Relaxed structures from a DFT study of a free-standing (-111) film of 6 cation layers cut from monoclinic (P21/c) HfO2; bare, doped with 1 Ba for Hf and 1 O vacancy per 44 Å² cell

They can include metastable forms, forms that only their symmetry keeps from distorting, and reference structures, such as a clean host or a free molecule. Many lattices were held, and may come from another functional. Learned potentials proposed many of the starting structures, and made any amorphous part.

A film (1 Ba, 23 Hf and 47 O atoms), relaxed in r2SCAN+rVV10:
71
Lattice="6.6928 0 0 3.2212 6.5086 0 0 0 32" pbc="T T F"
O 8.471 4.315 7.014
O 5.515 3.466 7.455
O 0.29 0.123 7.566
O 3.373 2.296 7.922
Hf 3.534 4.407 7.904
Hf 5.359 1.521 8.174
O 7.216 6.443 8.192
Hf 7.12 4.389 8.446
Hf 2.068 0.813 8.462
O 7.307 2.253 8.954
O 5.126 5.34 9.164
O 2.351 4.492 9.508
O 5.111 1.822 10.133
O 2.351 1.094 10.512
O 6.86 4.178 10.743
Hf 7.065 2.014 11.055
O 3.406 6.479 11.179
Hf 5.349 5.552 11.286
Hf 8.803 4.92 11.486
O 4.054 4.017 11.631
Hf 3.841 1.999 11.76
O 7.305 6.335 12.047
O 1.883 2.895 12.266
O 5.768 2.113 12.627
O 5.138 6.007 13.297
O 9.04 5.193 13.67
O 3.61 1.779 13.89
Hf 7.065 6.1 14.187
O 6.868 4.072 14.303
Hf 2.112 3.193 14.457
Hf 5.578 2.518 14.625
O 0.822 1.635 14.76
Hf 3.85 6.115 14.874
O 4.085 3.931 15.189
O 5.345 0.514 15.4
O 5.784 6.211 15.777
O 1.907 3.618 16.438
O 5.825 2.801 16.807
O 3.611 5.899 17.021
Hf 3.856 3.714 17.324
O 3.654 1.684 17.459
Hf 5.592 0.797 17.58
Hf 2.359 0.121 17.766
O 7.522 5.755 17.91
Hf 7.306 3.728 18.032
O 0.866 1.539 18.338
O 5.345 4.633 18.534
O 2.56 3.821 18.9
O 5.409 1.205 19.584
O 2.589 0.416 19.958
O 7.08 3.505 20.175
Hf 7.307 1.317 20.475
O 3.663 5.81 20.651
Hf 5.59 4.926 20.801
Hf 2.379 4.235 20.877
O 4.29 3.349 21.013
Hf 4.086 1.335 21.124
O 7.64 5.684 21.384
O 2.092 2.222 21.685
O 6.049 1.531 22.138
O 5.528 5.253 22.763
O 2.492 4.387 23.055
O 3.775 1.032 23.158
Hf 7.465 5.413 23.48
Hf 2.348 2.439 23.783
Hf 5.717 1.817 24.113
O 6.978 3.622 24.327
O 1.007 1.245 24.582
O 4.023 2.782 24.898
O 8.548 6.46 24.859
Ba 4.193 5.305 24.986

A bulk crystal (BaO), relaxed in r2SCAN+rVV10 with the lattice free:
{"group": "Fm-3m", "cell": {"a": 5.521}, "sites": [["Ba", "4a", 0, 0, 0], ["O", "4b", 0, 0, 0.5]]}

A film (1 Ba, 23 Hf and 47 O atoms), relaxed in r2SCAN+rVV10:
71
Lattice="6.6928 0 0 3.2212 6.5086 0 0 0 31.9" pbc="T T F"
O 8.549 4.082 7.006
O 5.591 3.236 7.442
O 3.59 6.393 7.554
O 3.45 2.06 7.905
Hf 3.61 4.173 7.896
Hf 5.435 1.289 8.154
O 7.294 6.21 8.177
Hf 2.147 0.576 8.449
Hf 7.196 4.156 8.437
O 7.384 2.019 8.934
O 5.206 5.106 9.16
O 2.43 4.252 9.502
O 5.188 1.595 10.113
O 2.426 0.866 10.498
O 6.935 3.942 10.731
Hf 7.144 1.781 11.033
O 3.486 6.243 11.153
Hf 5.426 5.319 11.286
Hf 8.875 4.7 11.477
O 4.135 3.786 11.648
Hf 3.921 1.759 11.74
O 7.37 6.102 12.031
O 1.96 2.668 12.248
O 5.849 1.84 12.603
O 5.212 5.815 13.301
O 9.102 4.995 13.651
O 3.683 1.541 13.872
O 6.922 3.836 14.217
Hf 7.125 5.871 14.204
Hf 2.179 2.976 14.399
Hf 5.643 2.282 14.591
O 0.908 1.422 14.778
Hf 3.915 5.898 14.871
O 4.15 3.712 15.11
O 5.41 0.28 15.423
O 5.888 5.935 15.841
O 1.947 3.593 16.346
O 5.861 2.572 16.718
O 3.663 5.714 16.978
Hf 3.954 3.508 17.239
O 3.7 1.422 17.327
Hf 5.652 0.59 17.609
Hf 5.561 6.486 17.824
Hf 7.339 3.504 17.885
O 0.865 1.441 18.186
O 5.467 4.459 18.326
O 7.673 5.599 18.431
O 2.725 3.554 18.791
O 5.321 1.556 19.511
O 3.458 5.982 19.709
O 2.511 0.759 20.018
O 7.301 3.345 20.015
Hf 8.758 4.735 20.294
Hf 7.217 1.319 20.469
Hf 4.019 1.534 21.052
Ba 5.436 4.766 21.057
O 3.072 3.442 21.539
O 7.82 6.138 21.577
O 5.92 2.185 21.884
O 0.981 0.217 22.325
O 3.719 1.518 23.127
O 7.504 4.122 23.095
Hf 2.69 3.291 23.606
Hf 6.16 2.709 23.76
O 4.68 4.04 23.825
Hf 7.676 6.162 23.797
Hf 4.229 6.391 24.25
O 1.38 2.019 24.495
O 5.839 0.939 24.64
O 2.606 5.083 24.588
O 6.097 6.054 24.894

A film (1 Ba, 23 Hf and 47 O atoms), relaxed in r2SCAN+rVV10:
71
Lattice="6.6928 0 0 3.2212 6.5086 0 0 0 32.3" pbc="T T F"
O 8.565 4.24 6.983
O 5.61 3.387 7.419
O 0.384 0.04 7.537
O 3.467 2.211 7.873
Hf 3.629 4.325 7.872
Hf 5.455 1.441 8.138
O 7.315 6.363 8.176
Hf 2.164 0.733 8.428
Hf 7.214 4.308 8.415
O 7.402 2.173 8.916
O 5.221 5.259 9.131
O 2.45 4.395 9.479
O 5.205 1.758 10.095
O 2.443 1.022 10.477
O 6.954 4.099 10.709
Hf 7.16 1.937 11.019
O 3.498 6.4 11.126
Hf 5.442 5.476 11.253
Hf 8.895 4.849 11.452
O 4.15 3.943 11.616
Hf 3.937 1.922 11.721
O 7.393 6.259 12.003
O 1.977 2.821 12.235
O 5.866 2.013 12.59
O 5.224 5.961 13.259
O 9.125 5.137 13.631
O 3.701 1.705 13.851
O 6.955 3.996 14.229
Hf 7.149 6.031 14.153
Hf 2.202 3.126 14.403
Hf 5.663 2.451 14.584
O 0.923 1.573 14.754
Hf 3.938 6.048 14.844
O 4.165 3.868 15.125
O 5.427 0.443 15.382
O 5.883 6.095 15.749
O 1.987 3.648 16.39
O 5.91 2.732 16.726
O 3.676 5.867 16.982
O 3.696 1.613 17.298
Hf 3.938 3.65 17.276
Hf 5.639 0.765 17.546
Hf 2.409 0.072 17.733
Hf 7.382 3.699 17.928
O 7.639 5.746 18.055
O 0.873 1.509 18.27
O 5.474 4.579 18.306
O 2.811 3.75 18.963
O 5.288 1.587 19.54
O 2.538 0.436 19.878
O 7.272 3.448 20.004
Hf 0.693 1.38 20.367
O 3.235 6.032 20.372
Hf 8.859 4.425 20.831
Ba 5.237 4.391 20.87
Hf 4.063 1.039 21.054
O 2.408 2.366 21.554
O 7.48 5.659 21.596
O 6.03 1.815 21.984
O 2.893 4.549 22.813
O 5.307 5.882 22.827
O 3.938 1.234 23.228
Hf 2.51 2.674 23.645
O 7.241 3.633 23.757
Hf 7.142 5.67 23.853
Hf 5.865 2.002 23.966
Hf 4.136 5.634 24.325
O 1.11 1.316 24.386
O 4.255 3.354 24.602
O 8.894 6.502 24.649
O 5.87 5.634 25.317

A film (1 Ba, 23 Hf and 47 O atoms), relaxed in r2SCAN+rVV10:
71
Lattice="6.6928 0 0 3.2212 6.5086 0 0 0 31.8" pbc="T T F"
O 8.547 4.172 7.015
O 5.59 3.323 7.454
O 3.586 6.485 7.571
O 3.448 2.151 7.922
Hf 3.609 4.262 7.906
Hf 5.435 1.378 8.173
O 7.292 6.3 8.193
Hf 7.195 4.245 8.447
Hf 2.144 0.669 8.464
O 7.382 2.11 8.952
O 5.203 5.196 9.167
O 2.427 4.343 9.511
O 5.186 1.684 10.132
O 2.424 0.954 10.513
O 6.934 4.031 10.745
Hf 7.14 1.87 11.054
O 3.48 6.334 11.168
Hf 5.422 5.409 11.29
Hf 8.875 4.782 11.487
O 4.13 3.874 11.648
Hf 3.917 1.852 11.758
O 7.373 6.191 12.041
O 1.958 2.754 12.27
O 5.845 1.945 12.627
O 5.206 5.89 13.298
O 9.105 5.069 13.668
O 3.681 1.634 13.889
Hf 7.131 5.959 14.194
O 6.932 3.924 14.26
Hf 2.179 3.057 14.437
Hf 5.643 2.376 14.622
O 0.903 1.502 14.79
Hf 3.917 5.979 14.88
O 4.143 3.796 15.161
O 5.41 0.371 15.427
O 5.868 6.018 15.792
O 1.955 3.588 16.416
O 5.888 2.668 16.762
O 3.662 5.794 17.015
O 3.689 1.543 17.325
Hf 3.927 3.584 17.296
Hf 5.635 0.684 17.606
Hf 2.386 0.02 17.77
Hf 7.36 3.603 17.966
O 7.614 5.674 18.146
O 0.858 1.453 18.305
O 5.439 4.514 18.388
O 2.726 3.678 18.93
O 5.292 1.594 19.558
O 2.56 0.497 19.871
O 7.264 3.362 20.101
O 3.184 5.982 20.135
Hf 0.671 1.272 20.489
Hf 8.828 4.439 20.732
Ba 5.263 4.475 20.944
Hf 4.058 1.118 21.034
O 2.855 2.706 21.552
O 7.45 5.701 21.618
O 5.975 1.861 22.002
O 1.531 0.302 22.274
O 2.873 4.835 22.95
O 3.975 1.196 23.266
O 7.373 3.668 23.505
Hf 2.661 2.753 23.627
Hf 7.668 5.727 23.705
Hf 5.963 2.199 23.968
Hf 4.301 6.091 24.035
O 4.403 3.412 24.481
O 1.283 1.578 24.626
O 5.891 0.218 24.738
O 6.051 5.65 24.785

A film (1 Ba, 23 Hf and 47 O atoms), relaxed in r2SCAN+rVV10:
71
Lattice="6.6928 0 0 3.2212 6.5086 0 0 0 32.2" pbc="T T F"
O 8.517 4.262 6.977
O 5.561 3.41 7.42
O 0.337 0.06 7.537
O 3.42 2.228 7.86
Hf 3.582 4.345 7.863
Hf 5.406 1.462 8.143
O 7.27 6.383 8.189
Hf 2.115 0.759 8.431
Hf 7.169 4.326 8.411
O 7.35 2.193 8.916
O 5.173 5.282 9.132
O 2.408 4.4 9.471
O 5.154 1.785 10.1
O 2.392 1.049 10.479
O 6.907 4.118 10.703
Hf 7.102 1.957 11.028
O 3.447 6.417 11.117
Hf 5.394 5.498 11.236
Hf 8.846 4.862 11.442
O 4.108 3.967 11.614
Hf 3.889 1.946 11.736
O 7.344 6.281 11.989
O 1.919 2.834 12.25
O 5.821 2.028 12.609
O 5.174 6.029 13.255
O 9.09 5.119 13.586
O 3.632 1.75 13.857
Hf 7.115 6.042 14.132
O 6.873 4.01 14.185
Hf 2.121 3.159 14.414
Hf 5.59 2.468 14.625
Hf 3.878 6.084 14.784
O 0.901 1.623 14.903
O 5.44 0.458 15.157
O 4.043 3.889 15.152
O 6 6.168 15.837
O 8.474 3.929 16.402
O 5.705 2.836 16.772
O 3.775 5.824 16.869
Hf 3.841 3.748 17.262
O 3.232 1.872 17.362
Ba 5.194 0.217 17.703
Hf 2.129 0.253 17.713
Hf 7.247 3.459 17.964
O 7.442 1.535 18.418
O 5.667 4.808 18.463
O 2.442 4.171 18.824
O 5.367 1.402 19.797
O 2.62 0.5 19.913
O 7.099 3.534 20.19
Hf 7.243 1.393 20.566
O 3.653 5.879 20.555
Hf 5.602 4.989 20.724
Hf 2.331 4.34 20.924
O 4.246 3.456 20.992
Hf 4.06 1.386 21.239
O 7.52 5.725 21.486
O 2.105 2.305 21.755
O 6.03 1.579 22.215
O 5.336 5.413 22.709
O 2.548 4.572 23.062
O 3.83 1.141 23.355
Hf 2.376 2.596 23.808
Hf 7.254 5.515 23.809
O 7.159 3.465 24.11
Hf 5.783 1.874 24.152
Hf 4.142 5.501 24.325
O 1.083 1.101 24.358
O 4.15 3.297 24.699
O 8.858 6.418 24.823
O 5.891 5.584 25.223

A film (1 Ba, 23 Hf and 47 O atoms), relaxed in r2SCAN+rVV10:
71
Lattice="6.6928 0 0 3.2212 6.5086 0 0 0 32.2" pbc="T T F"
O 8.528 4.243 6.99
O 5.581 3.393 7.42
O 0.353 0.028 7.52
O 3.443 2.19 7.812
Hf 3.592 4.314 7.871
Hf 5.43 1.44 8.118
O 7.299 6.358 8.208
Hf 2.137 0.728 8.399
Hf 7.184 4.301 8.429
O 7.372 2.165 8.887
O 5.179 5.254 9.138
O 2.445 4.34 9.495
O 5.167 1.822 10.077
O 2.423 1.005 10.426
O 6.905 4.121 10.69
Hf 7.14 1.933 10.994
O 3.428 6.392 11.05
Hf 5.379 5.502 11.229
Hf 8.836 4.838 11.474
Hf 3.905 1.955 11.664
O 4.155 3.989 11.769
O 1.991 2.817 12.048
O 7.283 6.267 11.99
O 5.966 2.042 12.653
O 5.03 6.31 13.262
O 8.955 5.216 13.618
O 3.789 1.68 13.74
Hf 7.087 6.109 14.096
O 6.495 4.224 14.157
Ba 1.761 2.598 14.613
Hf 5.372 2.64 14.558
Hf 3.797 5.842 14.799
O 5.717 0.701 15.305
O 4.009 3.925 15.263
O 5.729 6.488 15.687
O 8.61 3.946 16.609
O 5.909 2.91 16.747
O 3.665 5.97 17.04
O 3.693 1.783 17.316
Hf 3.806 3.822 17.427
Hf 5.65 0.913 17.557
Hf 2.388 0.23 17.738
O 7.53 5.915 17.942
Hf 7.322 3.848 18.07
O 0.899 1.654 18.302
O 5.37 4.75 18.562
O 2.583 3.823 19.026
O 5.42 1.403 19.55
O 2.612 0.573 19.941
O 7.092 3.633 20.227
Hf 7.353 1.463 20.455
O 3.647 5.947 20.55
Hf 5.6 5.057 20.747
Hf 2.36 4.42 20.978
Hf 4.128 1.457 21.148
O 4.325 3.502 21.113
O 7.544 5.808 21.48
O 2.147 2.356 21.719
O 6.084 1.594 22.079
O 5.347 5.542 22.713
O 2.587 4.641 23.077
O 3.884 1.221 23.263
Hf 2.427 2.648 23.763
Hf 7.285 5.6 23.775
Hf 5.824 1.951 24.035
O 7.177 3.538 23.97
O 1.12 1.19 24.346
Hf 4.179 5.58 24.326
O 4.208 3.349 24.651
O 5.668 0.009 24.769
O 5.94 5.654 25.21
